Relaxed structures from a DFT study of Co at the Σ11 (113)[1-10] symmetric tilt grain boundary in fcc Rh

They can include metastable forms and reference structures, such as a clean host or a free molecule. Learned potentials proposed many of the starting structures, and made any amorphous part.

A periodic cell (CoRh167, net moment 3.5 μB), relaxed in r2SCAN with the first 21 atoms held:
168
Lattice="9.4061 4.4566 0 0 8.9132 0 0 0 27.7499" pbc="T T T"
Rh 1.344 3.24 0
Rh 4.031 3.24 0
Rh 6.719 3.24 0
Rh 0 7.696 0
Rh 2.687 7.696 0
Rh 5.375 7.696 0
Rh 8.062 7.696 0
Rh 0 1.211 1.266
Rh 1.344 5.667 1.266
Rh 4.031 5.668 1.266
Rh 6.719 5.668 1.266
Rh 2.687 10.124 1.266
Rh 5.375 10.124 1.266
Rh 8.062 10.124 1.266
Rh 0 1.211 26.484
Rh 1.344 5.667 26.484
Rh 4.031 5.668 26.484
Rh 6.719 5.668 26.484
Rh 2.687 10.124 26.484
Rh 5.375 10.124 26.484
Rh 8.062 10.124 26.484
Rh 2.686 3.65 2.327
Rh 5.373 3.65 2.328
Rh 1.342 8.106 2.327
Rh 4.03 8.106 2.327
Rh 6.717 8.107 2.328
Rh 9.404 8.107 2.327
Rh 8.06 12.562 2.327
Rh 1.343 1.629 3.508
Rh 2.687 6.085 3.509
Rh 5.376 6.086 3.51
Rh 8.061 6.085 3.509
Rh 4.031 10.542 3.509
Rh 6.716 10.543 3.51
Rh 9.405 10.542 3.509
Rh 1.342 4.052 4.649
Rh 4.03 4.052 4.648
Rh 6.718 4.052 4.649
Rh 2.686 8.508 4.648
Rh 5.373 8.509 4.649
Rh 8.061 8.509 4.648
Rh 9.405 12.965 4.649
Rh 2.684 2.028 5.794
Rh 1.341 6.484 5.795
Rh 4.029 6.483 5.794
Rh 6.718 6.484 5.798
Rh 9.405 6.485 5.793
Rh 5.37 10.941 5.797
Rh 8.06 10.94 5.794
Rh 2.686 4.459 6.942
Rh 5.374 4.459 6.942
Rh 8.062 4.459 6.94
Rh 1.342 8.917 6.943
Rh 4.028 8.916 6.94
Rh 6.716 8.916 6.942
Rh 9.405 8.916 6.943
Rh 1.343 2.438 8.093
Rh 4.033 2.434 8.083
Rh 2.688 6.891 8.088
Rh 5.375 6.89 8.089
Rh 8.059 6.89 8.083
Rh 6.717 11.346 8.089
Rh 9.404 11.347 8.088
Rh 0.002 0.415 9.235
Rh 1.342 4.87 9.241
Rh 4.027 4.866 9.235
Rh 6.718 4.864 9.236
Rh 2.682 9.328 9.235
Rh 5.372 9.32 9.236
Rh 8.063 9.322 9.235
Rh 0.013 2.838 10.384
Rh 2.671 2.838 10.384
Rh 5.365 2.837 10.372
Rh 1.342 7.282 10.374
Rh 4.027 7.295 10.37
Rh 6.724 7.293 10.372
Rh 8.062 11.752 10.369
Rh 4.024 9.733 11.55
Rh 1.342 0.83 11.565
Rh 0.008 5.258 11.564
Rh 2.675 5.257 11.564
Rh 5.368 5.271 11.552
Rh 8.066 5.277 11.55
Rh 6.722 9.727 11.552
Co 1.341 3.249 12.598
Rh 4.008 3.248 12.61
Rh 6.716 3.254 12.608
Rh 2.685 7.712 12.612
Rh 5.372 7.711 12.608
Rh 8.08 7.705 12.61
Rh 9.403 12.169 12.612
Rh 1.34 5.68 13.87
Rh 4.027 5.676 13.87
Rh 6.716 5.681 13.873
Rh 9.401 5.698 13.863
Rh 5.37 10.138 13.873
Rh 8.059 10.133 13.87
Rh 2.685 10.155 13.863
Rh 1.341 3.271 15.074
Rh 4.029 3.257 15.138
Rh 6.717 3.255 15.139
Rh 2.685 7.712 15.139
Rh 5.369 7.712 15.139
Rh 8.058 7.713 15.138
Rh 9.401 12.169 15.14
Rh 1.342 0.828 16.177
Rh 0.003 5.273 16.192
Rh 2.681 5.273 16.192
Rh 5.374 5.275 16.197
Rh 8.064 5.275 16.195
Rh 4.026 9.731 16.196
Rh 6.716 9.732 16.197
Rh 0.002 2.839 17.37
Rh 2.681 2.839 17.37
Rh 5.372 2.838 17.376
Rh 1.341 7.294 17.377
Rh 4.028 7.294 17.379
Rh 6.717 7.294 17.376
Rh 8.06 11.751 17.379
Rh 0 0.413 18.513
Rh 1.342 4.869 18.515
Rh 4.028 4.869 18.516
Rh 6.717 4.869 18.517
Rh 2.683 9.326 18.513
Rh 5.372 9.325 18.517
Rh 8.061 9.326 18.516
Rh 1.343 2.44 19.657
Rh 4.027 2.439 19.657
Rh 2.687 6.895 19.663
Rh 5.374 6.895 19.663
Rh 8.064 6.896 19.657
Rh 6.717 11.351 19.663
Rh 9.405 11.352 19.663
Rh 2.685 4.462 20.809
Rh 5.373 4.462 20.808
Rh 8.061 4.462 20.808
Rh 1.342 8.919 20.807
Rh 4.029 8.919 20.808
Rh 6.717 8.919 20.808
Rh 9.404 8.919 20.809
Rh 2.684 2.029 21.955
Rh 1.341 6.486 21.956
Rh 4.029 6.485 21.956
Rh 6.718 6.486 21.954
Rh 9.404 6.486 21.955
Rh 5.371 10.943 21.953
Rh 8.06 10.942 21.956
Rh 1.342 4.055 23.101
Rh 4.03 4.055 23.101
Rh 6.717 4.055 23.1
Rh 2.686 8.512 23.101
Rh 5.373 8.512 23.1
Rh 8.061 8.512 23.101
Rh 9.405 12.969 23.101
Rh 1.342 1.63 24.241
Rh 2.686 6.086 24.242
Rh 5.374 6.086 24.242
Rh 8.061 6.087 24.241
Rh 4.03 10.543 24.241
Rh 6.717 10.543 24.242
Rh 9.405 10.543 24.242
Rh 2.686 3.649 25.423
Rh 5.373 3.649 25.423
Rh 1.341 8.106 25.423
Rh 4.029 8.106 25.423
Rh 6.716 8.106 25.423
Rh 9.404 8.106 25.423
Rh 8.06 12.562 25.423

A periodic cell (CoRh167, net moment 3.3 μB), relaxed in r2SCAN with the first 21 atoms held:
168
Lattice="9.4061 4.4566 0 0 8.9132 0 0 0 27.7499" pbc="T T T"
Rh 1.344 3.24 0
Rh 4.031 3.24 0
Rh 6.719 3.24 0
Rh 0 7.696 0
Rh 2.687 7.696 0
Rh 5.375 7.696 0
Rh 8.062 7.696 0
Rh 0 1.211 1.266
Rh 1.344 5.667 1.266
Rh 4.031 5.668 1.266
Rh 6.719 5.668 1.266
Rh 2.687 10.124 1.266
Rh 5.375 10.124 1.266
Rh 8.062 10.124 1.266
Rh 0 1.211 26.484
Rh 1.344 5.667 26.484
Rh 4.031 5.668 26.484
Rh 6.719 5.668 26.484
Rh 2.687 10.124 26.484
Rh 5.375 10.124 26.484
Rh 8.062 10.124 26.484
Rh 2.686 3.65 2.326
Rh 5.373 3.65 2.326
Rh 1.342 8.106 2.326
Rh 4.029 8.106 2.326
Rh 6.717 8.106 2.327
Rh 9.405 8.107 2.326
Rh 8.061 12.563 2.327
Rh 1.343 1.629 3.508
Rh 2.687 6.085 3.509
Rh 5.375 6.085 3.509
Rh 8.065 6.086 3.512
Rh 4.03 10.542 3.507
Rh 6.715 10.542 3.511
Rh 9.404 10.541 3.509
Rh 1.342 4.052 4.649
Rh 4.03 4.052 4.649
Rh 6.718 4.052 4.648
Rh 0 8.509 4.646
Rh 2.686 8.51 4.649
Rh 5.373 8.509 4.646
Rh 8.06 8.509 4.648
Rh 2.685 2.031 5.795
Rh 1.341 6.484 5.793
Rh 4.029 6.484 5.793
Rh 6.716 6.483 5.793
Rh 9.403 6.484 5.791
Rh 5.373 10.941 5.791
Rh 8.06 10.939 5.794
Rh 0 4.46 6.943
Rh 2.686 4.462 6.945
Rh 5.372 4.459 6.943
Rh 8.063 4.458 6.943
Rh 1.346 8.922 6.94
Rh 4.027 8.922 6.941
Rh 6.715 8.914 6.943
Rh 1.353 2.439 8.1
Rh 4.021 2.439 8.1
Rh 0.001 6.897 8.083
Rh 2.687 6.888 8.084
Rh 5.372 6.896 8.083
Rh 8.065 6.894 8.086
Rh 6.715 11.351 8.085
Rh 0.004 0.418 9.23
Rh 1.354 4.853 9.239
Rh 4.017 4.853 9.239
Rh 6.714 4.868 9.23
Rh 2.686 9.343 9.241
Rh 5.368 9.331 9.23
Rh 8.064 9.325 9.231
Rh 0.019 2.837 10.365
Co 2.685 2.834 10.364
Rh 5.352 2.837 10.365
Rh 1.344 7.293 10.365
Rh 4.027 7.293 10.366
Rh 6.709 7.294 10.367
Rh 8.068 11.75 10.367
Rh 1.352 0.833 11.537
Rh 0.004 5.267 11.545
Rh 2.686 5.259 11.537
Rh 5.368 5.267 11.545
Rh 8.063 5.274 11.545
Rh 4.02 9.746 11.537
Rh 6.715 9.73 11.545
Rh 1.359 3.254 12.586
Rh 4.011 3.254 12.586
Rh 6.713 3.254 12.603
Rh 0 7.71 12.607
Rh 2.685 7.718 12.605
Rh 5.37 7.71 12.607
Rh 8.062 7.71 12.603
Rh 1.343 5.679 13.868
Rh 4.025 5.679 13.868
Rh 6.712 5.687 13.864
Rh 9.402 5.687 13.866
Rh 2.684 10.133 13.861
Rh 5.372 10.144 13.866
Rh 8.061 10.144 13.863
Rh 1.342 3.252 15.13
Rh 4.027 3.252 15.13
Rh 6.715 3.255 15.135
Rh 2.684 7.707 15.135
Rh 5.371 7.712 15.136
Rh 8.059 7.712 15.135
Rh 9.403 12.169 15.136
Rh 1.341 0.817 16.193
Rh 2.686 5.273 16.193
Rh 5.373 5.272 16.194
Rh 8.06 5.273 16.194
Rh 4.031 9.73 16.193
Rh 6.718 9.729 16.193
Rh 9.405 9.729 16.194
Rh 2.685 2.839 17.37
Rh 5.373 2.835 17.375
Rh 1.342 7.293 17.376
Rh 4.029 7.293 17.376
Rh 6.716 7.292 17.376
Rh 9.403 7.292 17.375
Rh 8.06 11.749 17.376
Rh 1.342 4.868 18.516
Rh 4.029 4.868 18.516
Rh 6.717 4.867 18.516
Rh 9.404 4.868 18.516
Rh 2.686 9.325 18.515
Rh 5.373 9.324 18.516
Rh 8.06 9.324 18.516
Rh 1.344 2.438 19.659
Rh 4.029 2.438 19.659
Rh 2.686 6.894 19.662
Rh 5.374 6.894 19.662
Rh 8.062 6.894 19.662
Rh 6.717 11.35 19.662
Rh 9.405 11.35 19.662
Rh 2.686 4.461 20.808
Rh 5.373 4.461 20.808
Rh 8.061 4.461 20.809
Rh 1.342 8.918 20.808
Rh 4.029 8.918 20.808
Rh 6.717 8.918 20.809
Rh 9.404 8.917 20.808
Rh 2.685 2.028 21.955
Rh 1.341 6.485 21.955
Rh 4.029 6.485 21.956
Rh 6.716 6.485 21.956
Rh 9.404 6.485 21.956
Rh 5.372 10.941 21.956
Rh 8.06 10.941 21.956
Rh 1.342 4.055 23.101
Rh 4.03 4.054 23.101
Rh 6.717 4.054 23.101
Rh 2.686 8.511 23.101
Rh 5.373 8.511 23.101
Rh 8.061 8.511 23.101
Rh 9.405 12.967 23.101
Rh 1.343 1.629 24.241
Rh 2.686 6.086 24.242
Rh 5.374 6.086 24.242
Rh 8.061 6.086 24.241
Rh 4.03 10.543 24.242
Rh 6.717 10.543 24.242
Rh 9.405 10.543 24.242
Rh 2.685 3.649 25.423
Rh 5.372 3.649 25.424
Rh 1.342 8.106 25.423
Rh 4.029 8.106 25.423
Rh 6.716 8.106 25.424
Rh 9.404 8.106 25.423
Rh 8.06 12.562 25.424

A periodic cell (CoRh167, net moment 3.5 μB), relaxed in r2SCAN with the first 21 atoms held:
168
Lattice="9.4061 4.4566 0 0 8.9132 0 0 0 27.7499" pbc="T T T"
Rh 1.344 3.24 0
Rh 4.031 3.24 0
Rh 6.719 3.24 0
Rh 0 7.696 0
Rh 2.687 7.696 0
Rh 5.375 7.696 0
Rh 8.062 7.696 0
Rh 0 1.211 1.266
Rh 1.344 5.667 1.266
Rh 4.031 5.668 1.266
Rh 6.719 5.668 1.266
Rh 2.687 10.124 1.266
Rh 5.375 10.124 1.266
Rh 8.062 10.124 1.266
Rh 0 1.211 26.484
Rh 1.344 5.667 26.484
Rh 4.031 5.668 26.484
Rh 6.719 5.668 26.484
Rh 2.687 10.124 26.484
Rh 5.375 10.124 26.484
Rh 8.062 10.124 26.484
Rh 2.686 3.65 2.327
Rh 5.374 3.651 2.328
Rh 1.342 8.107 2.326
Rh 4.029 8.107 2.326
Rh 6.716 8.107 2.329
Rh 9.404 8.106 2.327
Rh 8.061 12.563 2.326
Rh 1.343 1.629 3.509
Rh -0.001 6.086 3.508
Rh 2.687 6.086 3.508
Rh 5.374 6.086 3.508
Rh 8.062 6.086 3.508
Rh 4.03 10.543 3.508
Rh 6.718 10.543 3.509
Rh 1.342 4.053 4.648
Rh 4.03 4.053 4.648
Rh -0.001 8.51 4.647
Rh 2.685 8.51 4.647
Rh 8.061 8.509 4.648
Rh 6.72 4.054 4.65
Rh 5.371 8.51 4.65
Rh 2.685 2.028 5.795
Rh 1.341 6.486 5.794
Rh 4.028 6.485 5.792
Rh 6.715 6.485 5.793
Rh 9.404 6.485 5.795
Rh 5.374 10.942 5.793
Rh 8.061 10.942 5.792
Rh 2.687 4.461 6.94
Rh 5.373 4.46 6.94
Rh 8.059 4.461 6.937
Rh 1.342 8.92 6.943
Rh 4.032 8.918 6.936
Rh 6.717 8.917 6.941
Rh 9.404 8.918 6.94
Rh 1.343 2.441 8.09
Rh 4.031 2.435 8.087
Rh 0.001 6.899 8.085
Rh 2.686 6.899 8.085
Rh 5.372 6.89 8.091
Rh 8.061 6.892 8.087
Rh 6.72 11.347 8.091
Rh 0.009 0.418 9.245
Rh 1.342 4.87 9.232
Rh 4.026 4.872 9.231
Rh 6.721 4.871 9.233
Rh 2.674 9.331 9.245
Rh 5.369 9.327 9.233
Rh 8.064 9.329 9.231
Rh 0.006 2.822 10.374
Rh 2.677 2.822 10.374
Rh 5.372 2.838 10.37
Rh 1.342 7.309 10.375
Rh 4.021 7.299 10.371
Rh 6.718 7.295 10.37
Rh 8.068 11.756 10.372
Co 1.342 0.816 11.546
Rh 5.366 5.275 11.55
Rh 8.083 5.275 11.548
Rh 4.006 9.732 11.549
Rh 6.724 9.732 11.55
Rh 0.002 5.275 11.553
Rh 2.682 5.275 11.553
Rh 1.341 3.225 12.591
Rh 4.024 3.254 12.605
Rh 6.72 3.259 12.606
Rh 0.013 7.739 12.599
Rh 2.669 7.738 12.599
Rh 5.367 7.716 12.606
Rh 8.064 7.711 12.605
Rh 0.008 1.225 13.857
Rh 1.34 5.685 13.871
Rh 4.025 5.68 13.875
Rh 6.719 5.683 13.87
Rh 2.671 10.138 13.856
Rh 5.367 10.14 13.87
Rh 8.06 10.137 13.875
Rh 1.34 3.249 15.13
Rh 4.028 3.257 15.134
Rh 6.716 3.256 15.135
Rh 2.682 7.713 15.131
Rh 5.37 7.713 15.135
Rh 8.058 7.713 15.134
Rh 9.404 12.17 15.131
Rh 1.342 0.819 16.193
Rh 0 5.275 16.193
Rh 2.684 5.275 16.193
Rh 5.373 5.274 16.195
Rh 8.061 5.275 16.196
Rh 4.029 9.732 16.196
Rh 6.717 9.731 16.195
Rh 2.685 2.837 17.376
Rh 5.374 2.837 17.376
Rh 1.341 7.293 17.377
Rh 4.027 7.293 17.375
Rh 6.715 7.294 17.375
Rh 9.404 7.293 17.376
Rh 8.062 11.75 17.375
Rh 1.342 4.868 18.517
Rh 4.029 4.868 18.517
Rh 6.718 4.869 18.514
Rh 9.405 4.868 18.517
Rh 2.684 9.325 18.517
Rh 5.371 9.326 18.514
Rh 8.06 9.325 18.517
Rh 1.343 2.438 19.662
Rh 4.03 2.438 19.662
Rh 2.686 6.895 19.662
Rh 5.373 6.895 19.662
Rh 8.061 6.895 19.662
Rh 6.717 11.352 19.662
Rh 9.405 11.352 19.663
Rh 2.686 4.462 20.809
Rh 5.374 4.462 20.807
Rh 8.06 4.462 20.809
Rh 1.342 8.918 20.81
Rh 4.029 8.918 20.809
Rh 6.716 8.919 20.807
Rh 9.404 8.918 20.809
Rh 2.685 2.029 21.956
Rh 1.341 6.485 21.956
Rh 4.029 6.485 21.956
Rh 6.716 6.486 21.956
Rh 9.403 6.485 21.956
Rh 5.372 10.942 21.956
Rh 8.059 10.942 21.955
Rh 1.342 4.055 23.102
Rh 4.029 4.055 23.102
Rh 6.717 4.055 23.101
Rh 2.686 8.511 23.102
Rh 5.373 8.512 23.101
Rh 8.061 8.511 23.102
Rh 9.404 12.968 23.102
Rh 1.342 1.629 24.242
Rh 2.686 6.086 24.242
Rh 5.373 6.087 24.241
Rh 8.061 6.086 24.242
Rh 4.03 10.543 24.242
Rh 6.717 10.543 24.241
Rh 9.405 10.543 24.242
Rh 2.686 3.649 25.423
Rh 5.373 3.649 25.424
Rh 1.341 8.106 25.423
Rh 4.029 8.106 25.424
Rh 6.716 8.106 25.423
Rh 9.404 8.106 25.423
Rh 8.06 12.562 25.424

A periodic cell (CoRh167, net moment 3.7 μB), relaxed in r2SCAN with the first 21 atoms held:
168
Lattice="9.4061 4.4566 0 0 8.9132 0 0 0 27.7499" pbc="T T T"
Rh 1.344 3.24 0
Rh 4.031 3.24 0
Rh 6.719 3.24 0
Rh 0 7.696 0
Rh 2.687 7.696 0
Rh 5.375 7.696 0
Rh 8.062 7.696 0
Rh 0 1.211 1.266
Rh 1.344 5.667 1.266
Rh 4.031 5.668 1.266
Rh 6.719 5.668 1.266
Rh 2.687 10.124 1.266
Rh 5.375 10.124 1.266
Rh 8.062 10.124 1.266
Rh 0 1.211 26.484
Rh 1.344 5.667 26.484
Rh 4.031 5.668 26.484
Rh 6.719 5.668 26.484
Rh 2.687 10.124 26.484
Rh 5.375 10.124 26.484
Rh 8.062 10.124 26.484
Rh 5.373 3.65 2.326
Rh 2.686 3.65 2.326
Rh 1.341 8.107 2.327
Rh 4.03 8.107 2.326
Rh 6.717 8.107 2.327
Rh 9.405 8.107 2.325
Rh 8.061 12.564 2.327
Rh 1.343 1.629 3.508
Rh 2.687 6.085 3.508
Rh 5.375 6.085 3.508
Rh 8.062 6.087 3.509
Rh 4.031 10.543 3.508
Rh 6.718 10.543 3.509
Rh 9.405 10.542 3.509
Rh 1.342 4.053 4.647
Rh 4.031 4.053 4.647
Rh 6.718 4.054 4.648
Rh 2.686 8.509 4.646
Rh 5.374 8.509 4.647
Rh 8.06 8.51 4.648
Rh 9.405 12.966 4.648
Rh 2.686 2.028 5.793
Rh 1.342 6.485 5.793
Rh 4.029 6.485 5.792
Rh 6.716 6.485 5.794
Rh 9.404 6.486 5.793
Rh 5.372 10.942 5.793
Rh 8.06 10.942 5.794
Rh 2.687 4.461 6.94
Rh 5.375 4.46 6.939
Rh 8.064 4.461 6.943
Rh 1.343 8.918 6.939
Rh 4.029 8.918 6.938
Rh 6.715 8.918 6.942
Rh 9.404 8.917 6.939
Rh 1.343 2.436 8.086
Rh 4.032 2.436 8.086
Rh 0.001 6.893 8.084
Rh 2.688 6.895 8.087
Rh 5.374 6.893 8.083
Rh 8.061 6.892 8.087
Rh 6.719 11.35 8.087
Rh 1.342 4.869 9.231
Rh 4.031 4.868 9.23
Rh 6.718 4.866 9.232
Rh 9.404 4.87 9.232
Rh 2.686 9.327 9.233
Rh 5.376 9.325 9.227
Rh 8.061 9.323 9.231
Rh 0.001 2.837 10.374
Rh 2.686 2.835 10.371
Rh 5.37 2.836 10.374
Rh 1.346 7.297 10.372
Rh 4.026 7.296 10.371
Rh 6.715 7.288 10.374
Rh 8.063 11.747 10.374
Rh 2.686 5.268 11.549
Rh 5.373 5.274 11.549
Rh 9.402 9.736 11.545
Rh 1.354 0.823 11.568
Rh 8.066 5.273 11.552
Rh 4.025 9.732 11.561
Rh 6.713 9.729 11.55
Rh 4.009 3.247 12.618
Rh 1.353 3.255 12.614
Rh 6.712 3.254 12.611
Rh 0.002 7.716 12.61
Rh 2.688 7.722 12.622
Rh 5.369 7.714 12.61
Rh 8.065 7.71 12.611
Rh 0.011 1.226 13.875
Rh 1.333 5.678 13.873
Rh 4.035 5.677 13.874
Rh 6.719 5.681 13.874
Co 2.686 10.12 13.874
Rh 5.358 10.141 13.872
Rh 8.055 10.137 13.873
Rh 1.362 3.244 15.131
Rh 4.016 3.257 15.136
Rh 6.71 3.254 15.139
Rh 0 7.714 15.139
Rh 2.68 7.722 15.128
Rh 5.367 7.716 15.139
Rh 8.063 7.71 15.139
Rh 1.346 0.818 16.19
Rh 0 5.274 16.199
Rh 2.686 5.27 16.199
Rh 5.378 5.282 16.204
Rh 8.066 5.274 16.198
Rh 4.017 9.739 16.178
Rh 6.713 9.731 16.197
Rh 0.001 2.836 17.374
Rh 2.686 2.835 17.377
Rh 5.37 2.838 17.374
Rh 1.344 7.295 17.378
Rh 4.024 7.297 17.376
Rh 6.714 7.29 17.374
Rh 8.062 11.745 17.375
Rh 1.341 4.867 18.519
Rh 4.029 4.868 18.519
Rh 6.717 4.866 18.519
Rh 9.401 4.867 18.525
Rh 2.685 9.326 18.517
Rh 5.373 9.325 18.517
Rh 8.06 9.322 18.517
Rh 1.341 2.437 19.663
Rh 4.031 2.437 19.663
Rh 2.686 6.896 19.662
Rh 5.372 6.894 19.665
Rh 8.06 6.894 19.663
Rh 6.718 11.35 19.662
Rh 9.405 11.35 19.666
Rh 2.685 4.461 20.809
Rh 5.373 4.46 20.81
Rh 8.062 4.461 20.807
Rh 1.342 8.918 20.812
Rh 4.029 8.918 20.81
Rh 6.714 8.918 20.807
Rh 9.403 8.917 20.81
Rh 2.685 2.027 21.957
Rh 1.341 6.484 21.958
Rh 4.028 6.484 21.957
Rh 6.715 6.485 21.956
Rh 9.403 6.485 21.957
Rh 5.372 10.941 21.957
Rh 8.059 10.941 21.956
Rh 1.342 4.054 23.102
Rh 4.03 4.054 23.102
Rh 6.718 4.055 23.101
Rh 2.686 8.51 23.103
Rh 5.373 8.511 23.102
Rh 8.06 8.511 23.101
Rh 9.404 12.967 23.102
Rh 1.342 1.629 24.242
Rh 2.686 6.085 24.242
Rh 5.374 6.085 24.242
Rh 8.061 6.086 24.241
Rh 4.03 10.543 24.243
Rh 6.717 10.543 24.242
Rh 9.404 10.542 24.242
Rh 2.685 3.649 25.424
Rh 5.372 3.649 25.425
Rh 1.341 8.105 25.424
Rh 4.029 8.105 25.424
Rh 6.717 8.106 25.423
Rh 9.404 8.105 25.424
Rh 8.06 12.562 25.423

A slab (CoRh167, net moment 5.3 μB), relaxed in r2SCAN with the first 21 atoms held:
168
Lattice="9.4061 4.4566 0 0 8.9132 0 0 0 39.15" pbc="T T F"
Rh 1.341 5.662 18.885
Rh 4.028 5.662 18.885
Rh 6.716 5.662 18.885
Rh 9.403 5.662 18.885
Rh 2.685 10.119 18.885
Rh 5.372 10.119 18.885
Rh 8.059 10.119 18.885
Rh 1.341 3.236 20.149
Rh 4.028 3.236 20.149
Rh 6.716 3.236 20.149
Rh 2.685 7.693 20.149
Rh 5.372 7.693 20.149
Rh 8.059 7.693 20.149
Rh 9.403 12.149 20.149
Rh 1.341 5.663 21.413
Rh 4.028 5.664 21.413
Rh 6.716 5.664 21.413
Rh 9.403 5.664 21.413
Rh 2.685 10.12 21.413
Rh 5.372 10.12 21.413
Rh 8.059 10.12 21.413
Rh 1.339 5.701 6.478
Rh 4.027 5.701 6.478
Rh 6.714 5.701 6.478
Rh 9.402 5.701 6.478
Rh 2.683 10.157 6.478
Rh 5.371 10.157 6.478
Rh 8.058 10.157 6.478
Rh 1.341 3.256 7.441
Rh 4.029 3.256 7.441
Rh 6.716 3.256 7.441
Rh 2.685 7.712 7.441
Rh 5.372 7.712 7.441
Rh 8.06 7.712 7.441
Rh 9.403 12.169 7.441
Rh 1.34 0.791 8.647
Rh 2.684 5.247 8.647
Rh 5.372 5.247 8.647
Rh 8.059 5.247 8.647
Rh 4.028 9.704 8.647
Rh 6.715 9.704 8.647
Rh 9.403 9.704 8.647
Rh 2.684 2.836 9.776
Rh 5.371 2.836 9.776
Rh 1.34 7.292 9.776
Rh 4.028 7.292 9.776
Rh 6.715 7.292 9.776
Rh 9.402 7.292 9.776
Rh 8.059 11.749 9.776
Rh 1.341 4.864 10.912
Rh 4.028 4.864 10.912
Rh 6.716 4.864 10.912
Rh 9.403 4.864 10.912
Rh 2.685 9.321 10.912
Rh 5.372 9.321 10.912
Rh 8.059 9.321 10.912
Rh 1.34 2.433 12.052
Rh 4.027 2.433 12.052
Rh 2.683 6.89 12.052
Rh 5.371 6.89 12.052
Rh 8.058 6.89 12.052
Rh 6.715 11.346 12.052
Rh 9.402 11.346 12.052
Rh 2.683 4.458 13.217
Rh 5.371 4.458 13.217
Rh 8.058 4.458 13.217
Rh 1.339 8.915 13.217
Rh 4.027 8.915 13.217
Rh 6.714 8.915 13.217
Rh 9.402 8.915 13.217
Rh 2.683 2.026 14.351
Rh 1.339 6.483 14.351
Rh 4.027 6.483 14.351
Rh 6.714 6.482 14.351
Rh 9.402 6.483 14.351
Rh 5.37 10.939 14.351
Rh 8.058 10.939 14.351
Rh 1.34 4.048 15.504
Rh 4.027 4.048 15.504
Rh 6.715 4.048 15.504
Rh 2.684 8.505 15.504
Rh 5.371 8.505 15.504
Rh 8.059 8.505 15.504
Rh 9.402 12.961 15.504
Rh 1.34 1.623 16.642
Rh 2.684 6.08 16.642
Rh 5.371 6.08 16.642
Rh 8.059 6.08 16.642
Rh 4.028 10.537 16.642
Rh 6.715 10.536 16.642
Rh 9.402 10.537 16.642
Rh 2.684 3.644 17.821
Rh 5.371 3.644 17.821
Rh 1.34 8.1 17.821
Rh 4.028 8.1 17.821
Rh 6.715 8.1 17.821
Rh 9.402 8.1 17.822
Rh 8.059 12.557 17.821
Rh 2.683 3.646 22.473
Rh 5.371 3.646 22.474
Rh 1.34 8.102 22.474
Rh 4.027 8.101 22.474
Rh 6.714 8.102 22.474
Rh 9.402 8.102 22.472
Rh 8.058 12.558 22.473
Rh 1.34 1.625 23.655
Rh 2.684 6.082 23.656
Rh 5.372 6.083 23.656
Rh 8.059 6.082 23.655
Rh 4.027 10.539 23.656
Rh 6.714 10.54 23.656
Rh 9.402 10.539 23.656
Rh 1.34 4.052 24.796
Rh 4.027 4.052 24.796
Rh 6.715 4.053 24.798
Rh 2.684 8.508 24.798
Rh 5.371 8.51 24.798
Rh 8.059 8.509 24.796
Rh 9.402 12.965 24.798
Rh 2.683 2.028 25.934
Rh 1.339 6.485 25.936
Rh 4.028 6.484 25.936
Rh 6.716 6.485 25.939
Rh 9.402 6.484 25.934
Rh 5.369 10.942 25.939
Rh 8.057 10.94 25.936
Rh 2.684 4.459 27.095
Rh 5.372 4.461 27.096
Rh 8.059 4.459 27.096
Rh 1.34 8.917 27.1
Rh 4.027 8.916 27.097
Rh 6.713 8.918 27.096
Rh 9.401 8.915 27.095
Rh 1.34 2.438 28.233
Rh 4.033 2.435 28.234
Rh 2.686 6.89 28.24
Rh 5.372 6.891 28.244
Rh 8.053 6.891 28.233
Rh 6.714 11.348 28.245
Rh 9.401 11.347 28.24
Rh 1.341 4.865 29.374
Rh 4.029 4.861 29.372
Rh 6.715 4.862 29.375
Rh 9.405 4.87 29.372
Rh 2.682 9.326 29.372
Rh 5.373 9.318 29.376
Rh 8.059 9.318 29.372
Rh 0.002 2.82 30.506
Rh 2.68 2.82 30.508
Rh 5.364 2.82 30.515
Rh 1.34 7.27 30.507
Rh 4.025 7.282 30.503
Rh 6.724 7.277 30.515
Rh 8.062 11.738 30.502
Rh 1.342 0.838 31.705
Rh 0.004 5.279 31.706
Rh 2.681 5.28 31.701
Rh 5.366 5.28 31.711
Rh 8.067 5.286 31.703
Rh 4.023 9.743 31.704
Rh 6.723 9.736 31.712
Co 1.337 3.308 32.574
Rh 4.023 3.268 32.679
Rh 6.727 3.276 32.673
Rh 2.683 7.735 32.678
Rh 5.359 7.732 32.674
Rh 8.065 7.723 32.678
Rh 9.402 12.191 32.678
